Relaxed surfaces of ThYBeSi3Al2 (P3m1)

Miller indices refer to the conventional cell with roughly a = 4.1 Å, c = 10.8 Å. A slab's termination, or an adsorbate's site, needn't be the most stable one. Unless it was free, the lattice is the bulk crystal's, which may come from another functional.

A (0001) slab (2 Al, 1 Be, 3 Si, 1 Th and 1 Y atoms), relaxed in r2SCAN with the first 2 atoms held:
8
Lattice="4.0557 0 0 -2.0278 3.5123 0 0 0 24.7619" pbc="T T F"
Si 2.028 1.171 12.243
Be 0 2.342 12.179
Al 0 2.342 7.889
Si 2.028 1.171 8.288
Y 0 0 10.247
Th 0 0 14.275
Si 0 2.342 16.348
Al 2.028 1.171 16.776

A (01-13) slab (10 Al, 5 Be, 15 Si, 5 Th and 5 Y atoms), relaxed in r2SCAN with the first 11 atoms held:
40
Lattice="4.0557 0 0 -2.0278 15.2263 0 0 0 26.8857" pbc="T T F"
Si 0 1.627 11.399
Si 0 11.705 11.469
Si 2.028 8.54 12.881
Be 0 3.201 13.134
Al 0 9.888 13.211
Th 0 6.329 13.379
Y 2.028 1.022 13.601
Al 0 12.843 13.622
Si 2.028 4.058 13.934
Si 2.028 14.135 14.005
Si 0 10.971 15.416
Si 2.028 3.702 7.733
Al 0 5.103 8.041
Th 0 1.648 8.404
Al 0 7.79 8.39
Be 2.028 13.681 8.365
Y 0 11.476 8.638
Si 2.028 9.256 8.698
Si 0 14.552 8.863
Si 0 6.097 10.368
Al 2.028 7.48 10.607
Be 2.028 0.805 10.65
Th 2.028 3.958 10.834
Al 2.028 10.346 10.992
Y 2.028 13.84 11.102
Be 2.028 5.63 15.62
Th 2.028 8.718 15.856
Al 2.028 12.344 15.9
Y 0 3.389 16.174
Al 2.028 15.213 16.251
Si 0 6.437 16.443
Si 2.028 1.35 16.498
Be 0 8.075 18.085
Si 2.028 13.438 18.213
Th 0 11.063 18.339
Al 0 14.914 18.472
Y 2.028 5.733 18.627
Al 2.028 2.41 18.788
Si 2.028 8.898 18.838
Si 0 3.78 19.146

A (01-12) slab (8 Al, 4 Be, 12 Si, 4 Th and 4 Y atoms), relaxed in r2SCAN with the first 14 atoms held:
32
Lattice="4.0557 0 0 0 13.0444 0 0 0 26.4811" pbc="T T F"
Be 2.028 0.584 11.377
Si 2.028 9.249 11.396
Y 0 11.401 11.411
Th 2.028 3.605 12.225
Si 0 5.871 12.166
Si 0 1.269 12.328
Al 2.028 7.128 12.752
Al 2.028 9.947 13.729
Be 0 2.475 14.336
Y 2.028 0.248 14.37
Si 0 11.141 14.356
Si 2.028 7.762 15.126
Th 0 5.496 15.184
Si 2.028 3.161 15.288
Al 2.028 6.19 8.093
Si 0 7.479 8.266
Y 2.028 9.599 8.586
Be 0 11.746 8.696
Si 2.028 3.905 8.892
Si 2.028 12.506 9.338
Th 0 1.756 9.417
Al 0 5.109 9.778
Al 0 8 10.718
Al 0 9.047 15.834
Al 0 12.026 16.68
Y 0 2.14 17.218
Be 2.028 4.412 17.215
Si 2.028 0.085 17.642
Th 2.028 7.259 18.014
Si 0 5.054 18.133
Si 0 9.521 18.312
Al 2.028 10.826 18.347
